Cubic ZrGa6 from first principles

This crystal was derived from ZrIn6 (Fm-3m; itself a constructed crystal) by replacing In by Ga.

The geometry is from r2SCAN (our DFT code, 500 eV cutoff) under symmetry constraints. Values from the hybrid HSE06 (our DFT code), PBEsol (VASP) and the machine-learned potential PET-MAD-S 1.6 follow a separate relaxation.

Computing times, on virtual CPUs of a shared AMD EPYC server
Method | k-points | One run
r2SCAN (our DFT code) | 7×7×7 | 29 s on 1 CPU
r2SCAN (VASP) | 7×7×7 | not given
PBEsol (VASP) | 7×7×7 | not given
MS2 (VASP) | 7×7×7 | not given
OFR2 (VASP) | 7×7×7 | not given
HSE06 (our DFT code) | 6×6×6 | 34 s on 4 CPUs
PET-MAD-S 1.6 | n/a | 1 s on 1 CPU
One run is the wall time to compute the 7-atom cell from scratch, at fixed geometry with those k-points, plus any analysis of its bands, orbitals and charges, which differs between methods.

r2SCAN: This metal's shear constants change too much with the k-mesh or smearing to give. HSE06 tends to make a metal's bands too wide and its moments too large, so a GGA is often nearer to measurement. The density of states is a broadened average over interpolated bands, and can be 20% or more from the value at the Fermi level itself.

data_ZrGa6
_symmetry_space_group_name_H-M 'Fm-3m'
_symmetry_Int_Tables_number 225
_cell_length_a 8.044
_cell_length_b 8.044
_cell_length_c 8.044
_cell_angle_alpha 90
_cell_angle_beta 90
_cell_angle_gamma 90
loop_
_atom_site_label
_atom_site_fract_x
_atom_site_fract_y
_atom_site_fract_z
Zr1 0 0 0
Ga1 0 0.25 0.25

Property | r2SCAN | HSE06 | PBEsol | PET-MAD-S 1.6
Formation energy (eV/atom) | −0.220 | −0.259 | −0.257 | −0.283
Volume per atom (Å³) | 18.59 | 18.55 | 18.32 | 18.49
Bulk modulus (GPa) | 77 | 78 | 78 | 73
Density of states at E_F (states/eV per atom) | 0.43 | 0.36 | 0.46 | n/a
Highest phonon at Γ (cm⁻¹) | n/a | 259 | 253 | 240

It has no band gap in r2SCAN, and the states at the Fermi level are mainly Ga p, Zr d and Ga s. It has none in HSE06 either.

At 0 K, PBEsol finds no imaginary vibration at the zone centre, though HSE06 finds a vibration that is very soft or unstable.